Relaxed structures: P42/mnm IrO2(100) on P63/mmc Ti2InN(10-10)

3 cells of IrO2(100) on 1 of Ti2InN(10-10), with [001] along [1-210]; the film is strained by +4.4% and −3.0% in the plane and −1.2% along its normal. The learned potential PET-MAD placed the film on the substrate, for up to three pairs of terminations. DFT then relaxed up to 6 Å on each side of the interface, with the rest of the substrate held and the rest of the film rigid, and the same atoms of each slab alone.

The interface (10 In, 18 Ir, 10 N, 36 O and 20 Ti atoms), relaxed in r2SCAN+rVV10:
94
Lattice="3.0649 0 0 0 13.9992 0 0 0 40.96" pbc="T T F"
In 0.005 10.498 6.521
Ti 1.532 8.127 7.743
Ti 1.539 12.865 7.743
N 3.064 7.001 8.419
N 0.001 13.995 8.412
In 1.533 10.5 9.292
Ti 1.534 1.032 9.356
Ti 1.534 5.963 9.358
In 0.002 3.498 9.893
Ti 3.063 8.125 10.268
Ti 0.001 12.874 10.267
N 1.533 0.017 11.134
N 1.532 6.985 11.134
Ti 3.064 1.128 11.996
Ti 0.001 5.867 11.996
In 0 10.5 11.953
In 1.532 3.5 12.854
Ti 1.532 8.122 12.854
Ti 1.532 12.877 12.854
N 0 0 13.739
N 0 7 13.739
Ti 1.532 1.123 14.624
Ti 1.532 5.877 14.624
In 1.532 10.499 14.624
Ti 0 8.124 15.459
Ti 0 12.879 15.468
In 0 3.501 15.556
N 1.532 0.035 16.373
N 1.532 6.99 16.368
Ti 0 1.092 17.291
Ti 0 5.915 17.293
In 0 10.506 17.382
Ti 1.532 8.165 18.026
Ti 1.532 12.85 18.008
In 1.532 3.535 18.456
N 0 7.184 18.912
N 0 13.83 18.961
Ti 1.533 6.475 20.1
Ti 1.532 0.33 20.285
O 1.532 2.205 20.519
O 1.532 8.001 21.215
O 1.531 12.793 21.353
In 3.065 4.492 21.518
Ir 3.064 1.841 21.872
Ir 3.064 7.145 22.253
Ir 3.064 11.899 22.366
O 1.532 1.564 23.09
O 1.531 10.922 23.113
O 1.532 6.407 23.303
O 3.064 8.723 23.627
O 3.063 13.395 23.606
O 3.064 4.116 23.654
Ir 1.53 0.235 24.541
Ir 1.532 9.58 24.527
Ir 1.532 4.966 24.603
O 3.063 1.159 25.401
O 3.064 10.489 25.401
O 3.064 5.821 25.485
O 1.532 3.491 25.89
O 1.532 8.17 25.9
O 1.532 12.809 25.895
Ir 0 2.581 26.749
Ir 0 7.264 26.769
Ir 3.065 11.909 26.753
O 1.532 1.661 27.596
O 1.532 6.328 27.596
O 1.532 10.994 27.596
O 0.001 3.997 28.137
O 0.001 8.664 28.137
O 0.001 13.33 28.137
Ir 1.533 0.267 28.971
Ir 1.533 4.933 28.971
Ir 1.533 9.599 28.971
O 0 1.168 29.859
O 0 5.835 29.859
O 0 10.501 29.859
O 1.532 3.495 30.299
O 1.532 8.162 30.299
O 1.532 12.828 30.299
Ir 0 2.607 31.191
Ir 0 7.274 31.191
Ir 0 11.94 31.191
O 1.532 1.781 32.151
O 1.532 6.448 32.151
O 1.532 11.114 32.151
O 3.062 4.043 32.509
O 3.062 8.709 32.509
O 3.062 13.376 32.509
Ir 1.531 0.3 33.381
Ir 1.531 4.966 33.381
Ir 1.531 9.633 33.381
O 3.064 0.797 34.439
O 3.064 5.463 34.439
O 3.064 10.13 34.439

The strained slab of P42/mnm IrO2(100) alone (18 Ir and 36 O atoms), relaxed in r2SCAN+rVV10:
54
Lattice="3.0649 0 0 0 13.9992 0 0 0 26.88" pbc="T T F"
O 1.531 3.274 6.956
O 1.531 7.941 6.957
O 1.532 12.607 6.956
Ir 3.063 2.628 7.943
Ir 3.063 7.295 7.943
Ir 0 11.961 7.943
O 1.531 1.714 8.806
O 1.531 6.381 8.806
O 1.532 11.047 8.805
O 3.063 4.163 9.132
O 3.063 8.829 9.133
O 3.065 13.496 9.132
Ir 1.532 0.287 10.124
Ir 1.531 4.953 10.124
Ir 1.53 9.62 10.124
O 3.065 1.147 11.035
O 3.063 5.813 11.035
O 3.063 10.479 11.035
O 1.532 3.483 11.435
O 1.532 8.15 11.435
O 1.532 12.816 11.435
Ir 3.064 2.603 12.335
Ir 3.064 7.27 12.335
Ir 3.064 11.936 12.335
O 1.532 1.679 13.172
O 1.532 6.345 13.172
O 1.532 11.011 13.172
O 0.001 4.014 13.713
O 0.001 8.681 13.713
O 0.001 13.347 13.713
Ir 1.533 0.284 14.547
Ir 1.533 4.95 14.547
Ir 1.533 9.617 14.547
O 0 1.185 15.435
O 0 5.852 15.435
O 0 10.518 15.435
O 1.532 3.513 15.875
O 1.532 8.179 15.875
O 1.532 12.845 15.875
Ir 3.064 2.624 16.767
Ir 3.064 7.291 16.767
Ir 3.064 11.957 16.767
O 1.531 1.798 17.727
O 1.531 6.465 17.727
O 1.531 11.131 17.727
O 3.062 4.06 18.085
O 3.062 8.726 18.085
O 3.062 13.393 18.085
Ir 1.53 0.317 18.957
Ir 1.53 4.983 18.957
Ir 1.53 9.65 18.957
O 3.063 0.814 20.015
O 3.063 5.48 20.015
O 3.063 10.147 20.015
